Relaxed point defects in Ba2Nb2O7 (C2/m)

Each is one defect in a periodic cell, named by the atoms that it adds and removes. Nearby atoms may have rearranged, and its site needn't be the most stable one. Unless it was free, the lattice is the bulk crystal's, which may come from another functional.

I in place of one O atom (Ba10INb10O34, charge +1), relaxed in HSE06:
55
Lattice="0 10.4999 0 9.0974 0 -5.3196 -1.8056 5.2499 -10.6977" pbc="T T T"
Ba 7.203 8.407 -15.948
Ba 7.204 12.572 -15.944
Nb 4.573 10.488 -13.699
O 2.717 10.483 -13.059
Nb 3.958 5.24 -12.701
I 7.045 5.234 -12.696
O 1.97 5.243 -12.337
O 5.635 10.485 -12.212
O 4.313 6.855 -11.889
O 4.312 14.128 -11.881
Ba 2.209 7.717 -10.73
Ba 6.247 8.358 -10.728
Ba 6.247 12.615 -10.729
Ba 2.207 13.266 -10.728
O 0.049 6.796 -9.622
O 0.049 14.187 -9.621
O 4.001 8.968 -9.379
O 3.997 11.997 -9.394
O 7.796 3.749 -9.307
O 2.454 5.243 -9.269
O 7.8 6.733 -9.304
O -1.181 10.49 -9.134
O 6.94 10.49 -9.145
Nb 0.507 5.242 -8.78
Nb 7.261 5.241 -8.375
Nb 3.612 10.486 -8.423
O 5.296 5.24 -8.16
O 1.694 10.484 -8.176
Nb -0.174 10.485 -7.605
Nb 7.854 10.488 -7.563
Nb 3.451 5.24 -7.514
O 1.211 5.243 -7.006
O 8.117 5.241 -6.755
O 4.499 10.493 -6.829
O 7.451 1.487 -6.589
O -0.497 8.973 -6.618
O 7.452 8.984 -6.596
O -0.493 11.993 -6.61
O 3.431 3.719 -6.522
O 3.433 6.757 -6.513
Ba 5.151 2.102 -5.402
Ba 5.153 8.379 -5.403
Ba 1.032 3.176 -5.276
Ba 1.035 7.306 -5.271
O 2.766 1.472 -4.143
O 2.769 9.008 -4.14
O 6.688 3.735 -4.002
O 6.687 6.748 -3.993
O 1.789 5.239 -3.874
O 5.626 10.488 -3.826
Nb 2.52 10.491 -3.132
O 0.707 10.491 -2.563
Nb 2.594 5.239 -2.241
O 2.138 3.723 -1.309
O 2.141 6.755 -1.309

I in place of one O atom (Ba10INb10O34, atomic moments summing to 0.8 μB), loosely relaxed in HSE06:
55
Lattice="0 10.4999 0 9.0974 0 -5.3196 -1.8056 5.2499 -10.6977" pbc="T T T"
Ba 7.255 8.39 -15.959
Ba 7.255 12.611 -15.958
I 6.478 5.243 -13.981
Nb 4.595 10.501 -13.745
O 2.726 10.497 -13.199
Nb 3.866 5.244 -12.622
O 1.914 5.248 -12.17
O 5.579 10.496 -12.201
O 0.408 8.995 -11.972
O 0.41 12.013 -11.978
O 4.34 6.804 -11.795
O 4.334 14.178 -11.806
Ba 6.245 8.394 -10.709
Ba 6.247 12.601 -10.71
Ba 2.188 7.673 -10.601
Ba 2.188 13.32 -10.595
O 7.768 3.773 -9.404
O 7.766 6.73 -9.396
O 0.073 6.955 -9.425
O 4.031 11.992 -9.352
O 0.075 14.03 -9.406
O 4.029 8.987 -9.338
O 2.484 5.244 -9.184
O 7.118 10.496 -9.214
O -1.233 10.502 -9.121
Nb 0.431 5.246 -8.745
Nb 7.25 5.249 -8.422
Nb 3.593 10.495 -8.392
O 5.314 5.247 -8.165
O 1.672 10.5 -8.185
Nb -0.201 10.497 -7.609
Nb 8.03 10.503 -7.627
Nb 3.427 5.253 -7.449
O 1.326 5.257 -6.944
O 8.146 5.249 -6.821
O 4.481 10.504 -6.804
O 7.523 1.499 -6.689
O 7.525 9.013 -6.68
O -0.529 8.993 -6.617
O -0.527 11.993 -6.604
O 3.51 3.702 -6.475
O 3.513 6.806 -6.477
Ba 5.2 2.089 -5.412
Ba 5.201 8.417 -5.411
Ba 1.052 3.199 -5.331
Ba 1.054 7.304 -5.325
O 2.739 1.519 -4.224
O 2.739 8.986 -4.225
O 6.729 3.737 -4.028
O 6.729 6.768 -4.023
O 1.72 5.25 -3.826
O 4.995 10.503 -3.706
Nb 2.728 10.502 -3.226
O 0.891 10.503 -2.564
Nb 2.618 5.252 -2.241

I in place of one O atom (Ba10INb10O34, charge -1, atomic moments summing to 1.7 μB), loosely relaxed in HSE06:
55
Lattice="0 10.4999 0 9.0974 0 -5.3196 -1.8056 5.2499 -10.6977" pbc="T T T"
Ba 7.282 8.361 -15.955
Ba 7.283 12.642 -15.952
I 6.563 5.241 -13.897
Nb 4.602 10.503 -13.783
O 2.716 10.5 -13.295
Nb 3.946 5.249 -12.601
O 1.877 5.249 -12.184
O 5.581 10.497 -12.235
O 0.413 9.005 -11.987
O 0.413 12.005 -11.992
O 4.332 6.953 -11.931
O 4.337 14.05 -11.918
Ba 2.204 7.608 -10.675
Ba 6.212 8.385 -10.732
Ba 6.215 12.608 -10.726
Ba 2.207 13.39 -10.67
O 7.754 3.77 -9.402
O 7.747 6.729 -9.398
O 0.107 6.964 -9.399
O 3.999 8.985 -9.354
O 3.995 11.981 -9.376
O 0.11 14.026 -9.386
O 7.113 10.494 -9.185
O 2.514 5.246 -9.149
O -1.207 10.502 -9.141
Nb 0.446 5.248 -8.726
Nb 7.26 5.247 -8.409
Nb 3.584 10.49 -8.394
O 5.332 5.241 -8.128
O 1.672 10.491 -8.107
Nb -0.211 10.495 -7.604
Nb 8.035 10.504 -7.597
Nb 3.44 5.252 -7.408
O 1.35 5.256 -6.92
O 8.19 5.25 -6.827
O 4.506 10.503 -6.824
O 7.53 1.498 -6.64
O -0.562 8.991 -6.62
O 7.535 9.017 -6.628
O -0.558 11.995 -6.609
O 3.533 3.693 -6.445
O 3.54 6.812 -6.445
Ba 5.182 2.049 -5.323
Ba 1.033 3.188 -5.333
Ba 1.034 7.313 -5.328
Ba 5.183 8.455 -5.324
O 2.676 1.56 -4.202
O 2.675 8.942 -4.201
O 6.765 3.754 -4.073
O 6.766 6.758 -4.066
O 1.671 5.251 -3.826
O 4.846 10.501 -3.713
Nb 2.77 10.501 -3.238
O 0.869 10.506 -2.535
Nb 2.615 5.253 -2.268

Ru in place of one Ba atom (Ba9Nb10O35Ru), relaxed in r2SCAN:
55
Lattice="0 10.4999 0 9.0974 0 -5.3196 -1.8056 5.2499 -10.6977" pbc="T T T"
O 5.422 8.885 -14.861
Nb 4.662 10.209 -13.782
O 6.205 5.271 -13.372
Nb 4.335 5.363 -12.716
O 2.076 5.39 -12.268
O 5.65 10.334 -12.222
O 0.605 11.792 -11.964
O 4.334 14.275 -11.761
O 4.406 6.89 -11.679
Ru -1.792 8.667 -10.682
Ba -1.801 12.418 -10.664
Ba 6.154 12.566 -10.726
Ba 2.004 13.734 -10.617
Ba 1.912 7.394 -10.482
Ba 6.263 8.399 -10.39
O -0.447 14.565 -9.618
O 7.942 3.672 -9.536
O -0.802 7.107 -9.492
O 3.819 9.022 -9.414
O -1.067 10.12 -9.363
O 3.773 12.041 -9.45
O 2.768 5.299 -9.081
O 8.064 6.745 -9.082
O 7.268 10.735 -8.956
Nb -1.021 5.501 -8.56
Nb 7.7 5.074 -8.354
Nb 3.462 10.535 -8.415
O 5.757 5.154 -8.086
O 1.587 10.445 -7.899
Nb 3.874 5.275 -7.604
Nb -0.35 10.335 -7.649
Nb 8.348 10.757 -7.442
O 0.063 5.486 -7.047
O 4.582 10.557 -6.949
O -0.761 12.005 -6.945
O 3.49 3.774 -6.596
O 8.4 4.88 -6.629
O 3.556 6.789 -6.582
O 8.118 1.862 -6.511
O -0.612 8.944 -6.459
O 7.784 9.317 -6.385
Ba 1.055 3.151 -5.622
Ba 5.418 2.156 -5.535
Ba 5.315 8.485 -5.413
Ba 1.166 7.306 -5.283
O 2.916 1.637 -4.35
O 2.985 9.021 -4.261
O 6.687 6.551 -4.009
O 5.25 10.637 -3.76
O 1.583 5.082 -3.742
Nb 2.987 10.614 -3.309
O 4.534 4.65 -2.655
O 1.124 10.536 -2.64
Nb 2.611 4.955 -2.203
O 1.883 3.617 -1.12

Ru in place of one Ba atom (Ba9Nb10O35Ru, charge -2), loosely relaxed in r2SCAN:
55
Lattice="0 10.4999 0 9.0974 0 -5.3196 -1.8056 5.2499 -10.6977" pbc="T T T"
Ba 7.025 12.592 -15.465
O 7.428 10.28 -14.261
O 6.741 5.198 -13.505
Nb 3.868 10.611 -13.44
Nb 4.86 5.177 -12.985
O 2.028 10.845 -12.864
O 1.76 5.253 -12.358
O 4.578 14.107 -12.055
O 5.054 10.57 -12.005
O 4.624 6.65 -11.902
O 0.446 8.705 -11.719
O 0.107 12.121 -11.464
Ba 6.276 8.467 -10.91
Ba 6.333 12.524 -10.794
Ba 2.195 13.542 -10.845
Ba 2.348 7.301 -10.692
Ru -0.578 9.084 -9.998
O -0.063 14.533 -9.684
O 7.996 3.671 -9.565
O 7.9 6.724 -9.569
O -0.154 7.081 -9.559
O 4.021 8.976 -9.475
O 4.04 12.11 -9.497
O 3.139 5.129 -9.277
O 6.898 10.411 -9.199
Nb -0.483 5.474 -8.643
Nb 7.959 5.209 -8.512
Nb 3.734 10.556 -8.535
O 1.9 10.65 -7.957
O 6.009 5.143 -7.936
Nb -0.049 10.307 -7.779
Nb 4.072 5.164 -7.684
Nb 7.874 10.438 -7.603
O 0.503 5.346 -7.076
O 4.751 10.543 -6.996
O -0.547 12.018 -7.044
O 8.757 5.413 -6.77
O 7.526 1.473 -6.71
O 3.556 3.7 -6.672
O 3.545 6.671 -6.731
O -0.332 8.971 -6.523
O 7.546 8.957 -6.508
Ba 1.158 3.104 -5.584
Ba 5.121 8.416 -5.506
Ba 5.345 2.135 -5.433
Ba 1.239 7.21 -5.295
O 2.844 1.489 -4.286
O 2.871 8.956 -4.182
O 6.257 6.686 -3.946
O 5.68 10.477 -3.849
O 5.79 3.719 -3.514
O 1.107 5.169 -3.516
Nb 2.551 10.508 -3.216
O 0.671 10.442 -2.785
Nb 1.814 5.227 -1.649

Ru in place of one Ba atom (Ba9Nb10O35Ru, charge +2), loosely relaxed in r2SCAN:
55
Lattice="0 10.4999 0 9.0974 0 -5.3196 -1.8056 5.2499 -10.6977" pbc="T T T"
Nb 4.683 10.166 -13.856
O 6.133 5.284 -13.457
Nb 4.28 5.338 -12.709
O 5.698 10.291 -12.328
O 2.115 5.365 -12.247
O 0.619 11.755 -11.975
O 4.352 14.257 -11.759
O 4.413 6.877 -11.691
O 0.015 8.847 -11.748
Ba 6.147 12.534 -10.774
Ba 2.029 13.721 -10.578
Ba 2.026 7.392 -10.481
Ba 6.269 8.34 -10.456
O -0.504 14.685 -9.654
O -0.966 7.27 -9.557
O 7.891 3.69 -9.501
O -1.163 10.096 -9.469
O 3.801 12.01 -9.469
O 3.917 9.002 -9.422
O 2.784 5.307 -9.09
O 8.015 6.7 -8.999
O 7.381 10.873 -8.909
Nb -1.122 5.59 -8.608
Nb 3.459 10.505 -8.451
Nb 7.641 5.044 -8.29
O 1.541 10.345 -8.074
O 5.735 5.093 -7.947
Nb -0.365 10.292 -7.732
Nb 3.82 5.255 -7.566
Nb 8.423 10.831 -7.404
O -0.081 5.604 -7.098
O -0.73 11.945 -7.015
O 4.495 10.557 -6.927
O 3.364 3.75 -6.596
O 8.451 4.844 -6.567
O 3.483 6.765 -6.556
O 8.313 2.023 -6.453
O -0.607 8.936 -6.523
O 7.786 9.436 -6.359
Ba 1.009 3.094 -5.57
Ba 5.242 2.142 -5.525
Ba 5.261 8.466 -5.442
Ba 1.138 7.288 -5.246
O 2.864 1.619 -4.32
O 7.286 3.584 -4.273
O 2.945 8.996 -4.259
O 6.695 6.5 -4.064
O 5.172 10.611 -3.769
O 1.622 5.044 -3.707
Nb 3.013 10.576 -3.307
O 4.559 4.595 -2.666
O 1.157 10.495 -2.556
Nb 2.63 4.918 -2.178
Ru 0.012 3.434 -0.009
Ba 0.005 7.306 -0.016

Ru in place of one Ba atom (Ba9Nb10O35Ru, charge +1, atomic moments summing to 1 μB), loosely relaxed in r2SCAN:
55
Lattice="0 10.4999 0 9.0974 0 -5.3196 -1.8056 5.2499 -10.6977" pbc="T T T"
O 5.433 8.871 -14.92
Nb 4.68 10.202 -13.821
O 6.168 5.258 -13.411
O 2.75 9.888 -13.346
Nb 4.312 5.336 -12.706
O 2.109 5.364 -12.252
O 5.699 10.311 -12.282
O 0.601 11.786 -11.959
O 0.071 8.856 -11.787
O 4.417 6.873 -11.681
O 4.35 14.255 -11.747
Ru -1.789 8.681 -10.696
Ba -1.794 12.533 -10.676
Ba 6.165 12.545 -10.75
Ba 2.026 13.724 -10.576
Ba 1.99 7.387 -10.486
Ba 6.27 8.366 -10.434
O -0.46 14.657 -9.641
O 7.922 3.683 -9.504
O -0.94 7.212 -9.524
O 3.8 12.011 -9.463
O 3.885 8.998 -9.412
O -1.105 10.105 -9.438
O 2.809 5.308 -9.086
O 8.029 6.716 -9.022
O 7.336 10.831 -8.923
Nb -1.079 5.568 -8.588
Nb 3.462 10.51 -8.436
Nb 7.684 5.053 -8.299
O 5.762 5.098 -7.97
O 1.561 10.381 -8.005
Nb -0.363 10.31 -7.706
Nb 3.856 5.251 -7.569
Nb 8.402 10.82 -7.417
O -0.014 5.588 -7.082
O -0.737 11.979 -7.007
O 4.526 10.553 -6.93
O 3.412 3.739 -6.603
O 8.45 4.87 -6.572
O 8.255 1.971 -6.488
O 3.518 6.757 -6.548
O -0.606 8.947 -6.494
O 7.797 9.409 -6.357
Ba 1.043 3.105 -5.567
Ba 5.33 2.14 -5.53
Ba 5.294 8.472 -5.434
Ba 1.149 7.295 -5.256
O 2.91 1.624 -4.332
O 2.969 9.003 -4.26
O 6.707 6.545 -4.032
O 5.213 10.613 -3.76
O 1.604 5.063 -3.719
Nb 3.013 10.587 -3.306
O 1.155 10.524 -2.601
Nb 2.625 4.949 -2.179

Ru in place of one Ba atom (Ba9Nb10O35Ru, charge -1, atomic moments summing to 1 μB), loosely relaxed in r2SCAN:
55
Lattice="0 10.4999 0 9.0974 0 -5.3196 -1.8056 5.2499 -10.6977" pbc="T T T"
Ba 7.16 12.62 -15.506
O 7.297 10.083 -14.396
O 6.634 5.4 -13.453
Nb 4.088 10.587 -13.518
O 2.194 10.756 -13.007
Nb 4.75 5.257 -12.935
O 1.882 5.311 -12.356
O 5.205 10.48 -12.028
O 4.576 14.177 -11.978
O 4.504 6.748 -11.884
O 0.541 8.629 -11.945
O 0.265 12.121 -11.543
Ba 6.267 8.343 -10.755
Ba 6.248 12.482 -10.696
Ba 2.205 13.701 -10.732
Ba 2.282 7.305 -10.586
Ru -0.882 9.108 -10.589
O -0.126 14.871 -9.72
O 8.004 3.676 -9.498
O 4.047 8.921 -9.456
O 3.908 12.023 -9.488
O -0.261 7.448 -9.412
O 7.973 6.698 -9.285
O 3.321 5.206 -9.219
O 7.006 10.366 -9.178
Nb -0.615 5.755 -8.615
Nb 3.538 10.456 -8.554
Nb 8.071 5.122 -8.348
O 1.628 10.275 -8.312
Nb -0.306 10.195 -7.896
O 6.134 5.076 -7.715
Nb 4.169 5.18 -7.583
Nb 7.978 10.402 -7.589
O -0.58 11.891 -7.155
O 0.391 5.523 -7.081
O 4.403 10.496 -6.935
O 7.499 1.406 -6.705
O 3.518 3.701 -6.676
O 3.597 6.658 -6.615
O -0.48 8.915 -6.575
O 7.61 8.909 -6.517
Ba 1.146 3.167 -5.579
Ba 5.305 2.099 -5.48
Ba 5.177 8.434 -5.464
Ba 1.218 7.301 -5.273
O 2.821 1.539 -4.312
O 2.904 8.987 -4.165
O 6.462 6.767 -3.898
O 5.603 10.509 -3.829
O 6.029 3.786 -3.739
O 1.152 5.191 -3.531
Nb 2.647 10.557 -3.212
O 0.785 10.466 -2.715
Nb 2.073 5.244 -1.787
O -0.099 5.141 -1.234

Ru in place of one Ba atom (Ba9Nb10O35Ru, charge -3, atomic moments summing to 1 μB), loosely relaxed in r2SCAN:
55
Lattice="0 10.4999 0 9.0974 0 -5.3196 -1.8056 5.2499 -10.6977" pbc="T T T"
Ba 7.088 12.45 -15.413
O 7.252 10.148 -14.052
Nb 3.836 10.653 -13.488
O 6.703 5.21 -13.38
Nb 4.809 5.189 -12.932
O 1.803 5.246 -12.343
O 4.897 10.599 -11.961
O 4.527 14.118 -12.004
O 4.565 6.679 -11.873
O 0.047 12.355 -11.768
O 0.599 8.917 -11.715
Ba 6.28 8.523 -11.039
Ba 6.311 12.499 -10.837
Ba 2.165 13.537 -10.796
Ba 2.291 7.314 -10.61
Ru -0.513 9.305 -10.05
O 7.844 6.691 -9.661
O 7.964 3.615 -9.609
O -0.095 14.483 -9.607
O 4.044 12.138 -9.456
O -0.108 7 -9.361
O 3.98 9.008 -9.44
O 3.127 5.108 -9.254
O 6.968 10.382 -9.232
Nb 7.962 5.186 -8.596
Nb -0.496 5.402 -8.516
Nb 3.704 10.588 -8.486
O 6.004 5.088 -7.958
Nb -0.085 10.257 -7.825
O 1.921 10.764 -7.826
Nb 4.082 5.127 -7.674
Nb 7.923 10.405 -7.622
O -0.587 12.006 -7.092
O 0.522 5.231 -6.971
O 4.797 10.546 -6.991
O 8.719 5.44 -6.837
O 7.57 1.433 -6.712
O 3.569 3.665 -6.655
O 3.587 6.645 -6.714
O -0.262 8.883 -6.557
O 7.603 8.929 -6.526
Ba 1.147 2.973 -5.629
Ba 5.174 8.414 -5.536
Ba 5.387 2.126 -5.441
Ba 1.268 7.183 -5.298
O 2.898 1.469 -4.271
O 2.927 8.943 -4.197
O 6.314 6.729 -3.952
O 5.691 10.478 -3.84
O 5.77 3.753 -3.552
O 1.03 5.131 -3.588
Nb 2.608 10.481 -3.215
O 0.724 10.444 -2.8
O 3.801 5.729 -2.343
Nb 1.785 5.366 -1.728

Ru in place of one Ba atom (Ba9Nb10O35Ru, charge -4), loosely relaxed in r2SCAN:
55
Lattice="0 10.4999 0 9.0974 0 -5.3196 -1.8056 5.2499 -10.6977" pbc="T T T"
Ba 7.132 12.492 -15.583
Nb 3.883 10.769 -13.502
O 6.719 5.099 -13.299
O 2.131 11.327 -12.986
Nb 4.808 5.102 -12.935
O 1.806 5.148 -12.383
O 0.754 8.995 -12.101
O 4.514 6.639 -11.958
O 5.05 10.591 -12.047
O 4.482 14.056 -11.978
Ba 6.156 8.441 -10.914
Ba 2.063 13.415 -10.857
Ba 2.14 7.322 -10.741
Ba 6.183 12.524 -10.635
Ru -0.104 9.757 -10.374
O 7.798 6.692 -9.711
O 7.934 3.561 -9.5
O 3.898 8.879 -9.386
O 3.833 11.98 -9.447
O -0.07 14.2 -9.417
O 3.117 5.058 -9.268
O 0.03 6.683 -9.274
O 6.937 10.36 -9.244
O -1.488 10.177 -8.953
Nb 7.997 5.209 -8.608
Nb 3.495 10.45 -8.456
Nb -0.448 5.175 -8.382
O 5.979 5.125 -7.989
Nb 4.056 5.1 -7.687
Nb 7.91 10.43 -7.66
Nb -0.151 10.451 -7.621
O 1.841 10.526 -7.447
O 4.699 10.507 -7.045
O 8.721 5.499 -6.87
O 7.501 1.458 -6.768
O 0.539 5.1 -6.816
O -0.648 12.085 -6.81
O 3.585 3.621 -6.658
O 3.533 6.611 -6.717
O 7.582 8.957 -6.573
O -0.481 8.957 -6.524
Ba 5.159 8.364 -5.606
Ba 5.354 2.075 -5.412
Ba 1.178 7.253 -5.388
Ba 1.198 3.027 -5.323
O 2.922 8.912 -4.302
O 2.977 1.39 -4.23
O 6.419 6.778 -3.998
O 5.771 10.378 -3.886
O 0.993 5.187 -3.684
O 5.615 3.892 -3.635
Nb 2.595 10.385 -3.235
O 0.697 10.517 -2.87
Nb 1.865 5.6 -1.788
O 1.727 7.488 -1.515

Ru in place of one Ba atom (Ba9Nb10O35Ru, charge -2), relaxed in HSE06:
55
Lattice="0 10.4999 0 9.0974 0 -5.3196 -1.8056 5.2499 -10.6977" pbc="T T T"
Ba 7.033 12.542 -15.516
O 7.47 10.266 -14.247
O 6.757 5.208 -13.491
Nb 3.852 10.605 -13.462
Nb 4.885 5.195 -12.979
O 2.016 10.833 -12.903
O 1.743 5.255 -12.382
O 4.592 14.136 -12.054
O 5.03 10.572 -12.034
O 4.643 6.663 -11.908
O 0.468 8.728 -11.724
O 0.124 12.097 -11.474
Ba 6.262 8.48 -10.883
Ba 6.306 12.52 -10.778
Ba 2.186 13.566 -10.84
Ba 2.342 7.297 -10.704
Ru -0.559 9.07 -9.994
O -0.064 14.523 -9.656
O 8.003 3.671 -9.544
O 7.907 6.725 -9.546
O -0.114 7.053 -9.533
O 3.991 8.986 -9.478
O 3.997 12.088 -9.503
O 3.164 5.145 -9.251
O 6.912 10.413 -9.194
Nb -0.472 5.466 -8.63
Nb 7.961 5.21 -8.514
Nb 3.693 10.548 -8.538
O 1.871 10.631 -7.967
O 6.023 5.154 -7.938
Nb 4.094 5.181 -7.67
Nb -0.06 10.315 -7.748
Nb 7.878 10.431 -7.608
O 0.502 5.346 -7.071
O 4.692 10.541 -7.002
O -0.541 12.011 -7.021
O 8.772 5.401 -6.793
O 7.503 1.449 -6.721
O 3.579 3.727 -6.662
O 3.582 6.682 -6.722
O -0.33 8.99 -6.5
O 7.539 8.961 -6.523
Ba 1.164 3.124 -5.571
Ba 5.124 8.438 -5.489
Ba 5.334 2.122 -5.431
Ba 1.235 7.204 -5.308
O 2.82 1.477 -4.293
O 2.859 8.96 -4.188
O 6.237 6.668 -3.965
O 5.711 10.493 -3.834
O 5.759 3.724 -3.536
O 1.125 5.182 -3.518
Nb 2.538 10.504 -3.23
O 0.668 10.441 -2.796
Nb 1.826 5.217 -1.662

Ru in place of one Ba atom (Ba9Nb10O35Ru, charge +2), loosely relaxed in HSE06:
55
Lattice="0 10.4999 0 9.0974 0 -5.3196 -1.8056 5.2499 -10.6977" pbc="T T T"
Nb 4.668 10.185 -13.868
O 6.132 5.273 -13.462
Nb 4.286 5.332 -12.726
O 2.107 5.361 -12.251
O 5.668 10.314 -12.346
O 0.635 11.765 -11.974
O 4.358 14.268 -11.771
O 4.42 6.854 -11.708
O 0.037 8.874 -11.729
Ba 6.143 12.537 -10.769
Ba 2.045 13.742 -10.578
Ba 2.036 7.366 -10.477
Ba 6.256 8.348 -10.486
O -0.972 7.24 -9.572
O -0.519 14.671 -9.644
O 7.882 3.711 -9.498
O -1.168 10.076 -9.472
O 3.783 11.998 -9.476
O 3.913 9.008 -9.431
O 2.805 5.299 -9.06
O 7.994 6.685 -8.998
O 7.399 10.874 -8.88
Nb -1.134 5.577 -8.62
Nb 3.446 10.5 -8.47
Nb 7.631 5.044 -8.281
O 1.537 10.332 -8.094
O 5.739 5.092 -7.933
Nb -0.353 10.282 -7.745
Nb 3.835 5.25 -7.546
Nb 8.441 10.832 -7.391
O -0.097 5.598 -7.123
O 4.474 10.56 -6.953
O -0.706 11.92 -7.021
O 3.375 3.759 -6.579
O 8.45 4.838 -6.572
O 3.5 6.751 -6.543
O -0.598 8.951 -6.528
O 8.317 2.013 -6.431
O 7.801 9.445 -6.365
Ba 5.233 2.125 -5.522
Ba 1.021 3.11 -5.549
Ba 5.243 8.489 -5.442
Ba 1.144 7.282 -5.252
O 2.857 1.596 -4.307
O 7.264 3.615 -4.288
O 2.938 9.007 -4.245
O 6.673 6.514 -4.062
O 5.18 10.608 -3.767
O 1.65 5.062 -3.691
Nb 3.01 10.573 -3.293
O 4.556 4.636 -2.668
O 1.161 10.495 -2.55
Nb 2.64 4.937 -2.164
Ru 0.013 3.416 -0.011
Ba 0.001 7.292 -0.019

Ru in place of one Ba atom (Ba9Nb10O35Ru, charge +1, atomic moments summing to 1 μB), relaxed in HSE06:
55
Lattice="0 10.4999 0 9.0974 0 -5.3196 -1.8056 5.2499 -10.6977" pbc="T T T"
Nb 4.665 10.216 -13.836
O 6.165 5.26 -13.417
O 2.748 9.925 -13.353
Nb 4.316 5.334 -12.721
O 2.1 5.363 -12.255
O 5.666 10.333 -12.303
O 0.629 11.795 -11.957
O 0.109 8.877 -11.775
O 4.355 14.268 -11.762
O 4.422 6.856 -11.7
Ru -1.789 8.668 -10.694
Ba -1.794 12.512 -10.683
Ba 6.161 12.546 -10.748
Ba 2.042 13.746 -10.579
Ba 2 7.369 -10.487
Ba 6.261 8.38 -10.465
O -0.478 14.646 -9.629
O 7.91 3.705 -9.505
O -0.928 7.186 -9.53
O 3.783 12.004 -9.467
O 3.883 9.008 -9.419
O -1.108 10.104 -9.419
O 2.826 5.303 -9.058
O 8.008 6.701 -9.025
O 7.352 10.822 -8.909
Nb -1.09 5.557 -8.595
Nb 3.457 10.508 -8.45
Nb 7.666 5.055 -8.294
O 5.761 5.102 -7.962
O 1.567 10.376 -8.014
Nb -0.341 10.311 -7.709
Nb 3.867 5.251 -7.551
Nb 8.41 10.809 -7.413
O -0.035 5.577 -7.097
O 4.514 10.556 -6.953
O -0.706 11.96 -6.993
O 3.425 3.754 -6.585
O 8.445 4.862 -6.588
O 8.247 1.943 -6.482
O 3.538 6.748 -6.536
O -0.594 8.963 -6.499
O 7.804 9.399 -6.375
Ba 5.323 2.122 -5.523
Ba 1.055 3.124 -5.54
Ba 5.276 8.494 -5.43
Ba 1.153 7.293 -5.259
O 2.898 1.599 -4.317
O 7.203 3.634 -4.23
O 2.962 9.01 -4.244
O 6.68 6.547 -4.043
O 5.217 10.609 -3.756
O 1.638 5.081 -3.701
Nb 3.004 10.581 -3.291
O 1.154 10.515 -2.596
Nb 2.64 4.966 -2.167

Ru in place of one Ba atom (Ba9Nb10O35Ru), loosely relaxed in HSE06:
55
Lattice="0 10.4999 0 9.0974 0 -5.3196 -1.8056 5.2499 -10.6977" pbc="T T T"
Nb 4.657 10.233 -13.819
O 6.186 5.266 -13.378
O 2.746 9.935 -13.357
Nb 4.33 5.341 -12.729
O 2.068 5.369 -12.271
O 5.652 10.355 -12.275
O 0.629 11.816 -11.985
O 4.332 14.268 -11.773
O 4.399 6.859 -11.703
Ru -1.801 8.66 -10.699
Ba 6.156 12.553 -10.739
Ba 2.016 13.743 -10.604
Ba 1.92 7.373 -10.499
Ba 6.248 8.406 -10.454
O -0.472 14.561 -9.61
O 7.907 3.702 -9.546
O -0.827 7.084 -9.495
O 3.757 12.017 -9.461
O 3.829 9.013 -9.42
O -1.094 10.146 -9.35
O 2.774 5.298 -9.065
O 8.022 6.73 -9.097
O 7.273 10.744 -8.954
Nb -1.043 5.493 -8.569
Nb 7.648 5.082 -8.358
Nb 3.447 10.518 -8.44
O 5.729 5.158 -8.066
O 1.575 10.408 -7.957
Nb -0.346 10.336 -7.664
Nb 3.856 5.265 -7.585
Nb 8.347 10.745 -7.454
O 0.031 5.488 -7.067
O 4.529 10.554 -6.959
O -0.718 11.985 -6.926
O 8.392 4.894 -6.67
O 3.477 3.76 -6.604
O 3.543 6.762 -6.562
O 8.132 1.837 -6.528
O -0.605 8.953 -6.479
O 7.771 9.312 -6.416
Ba 1.057 3.154 -5.571
Ba 5.384 2.123 -5.528
Ba 5.284 8.493 -5.423
Ba 1.145 7.298 -5.283
O 2.902 1.603 -4.326
O 7.174 3.651 -4.196
O 2.97 9.01 -4.248
O 6.664 6.563 -4.039
O 5.234 10.615 -3.757
O 1.651 5.096 -3.748
Nb 2.971 10.587 -3.297
O 1.117 10.515 -2.646
Nb 2.64 4.983 -2.201
O 1.928 3.651 -1.126
Ba 0.003 7.163 -0.003

Ru in place of one Ba atom (Ba9Nb10O35Ru, charge -1, atomic moments summing to 1 μB), loosely relaxed in HSE06:
55
Lattice="0 10.4999 0 9.0974 0 -5.3196 -1.8056 5.2499 -10.6977" pbc="T T T"
Ba 7.152 12.578 -15.547
O 7.332 10.085 -14.364
Nb 4.067 10.597 -13.535
O 6.651 5.397 -13.444
Nb 4.777 5.26 -12.931
O 1.858 5.301 -12.373
O 0.558 8.665 -11.952
O 5.17 10.494 -12.048
O 4.595 14.197 -11.973
O 4.526 6.74 -11.883
O 0.276 12.089 -11.535
Ba 6.253 8.374 -10.743
Ba 6.231 12.479 -10.688
Ba 2.205 13.706 -10.743
Ba 2.276 7.294 -10.614
Ru -0.895 9.083 -10.594
O -0.134 14.853 -9.701
O 8.016 3.683 -9.482
O 4.017 8.932 -9.46
O 3.882 12.009 -9.498
O -0.245 7.411 -9.394
O 7.969 6.679 -9.283
O 3.334 5.207 -9.196
O 7.017 10.382 -9.161
Nb -0.605 5.734 -8.606
Nb 3.512 10.457 -8.565
Nb 8.068 5.122 -8.341
O 1.61 10.283 -8.327
Nb -0.3 10.212 -7.87
O 6.146 5.08 -7.721
Nb 4.188 5.185 -7.577
Nb 7.982 10.405 -7.581
O 0.396 5.506 -7.084
O -0.562 11.89 -7.128
O 4.368 10.502 -6.953
O 7.503 1.397 -6.699
O 3.547 3.718 -6.665
O 3.628 6.66 -6.617
O 7.609 8.928 -6.51
O -0.471 8.952 -6.548
Ba 1.175 3.184 -5.557
Ba 5.304 2.085 -5.469
Ba 5.172 8.459 -5.46
Ba 1.222 7.29 -5.293
O 2.806 1.514 -4.313
O 2.885 8.987 -4.172
O 6.437 6.763 -3.915
O 5.996 3.805 -3.752
O 5.631 10.509 -3.814
O 1.174 5.209 -3.54
Nb 2.629 10.543 -3.219
O 0.779 10.46 -2.719
O 3.984 5.514 -2.336
Nb 2.07 5.241 -1.804
O -0.099 5.131 -1.256
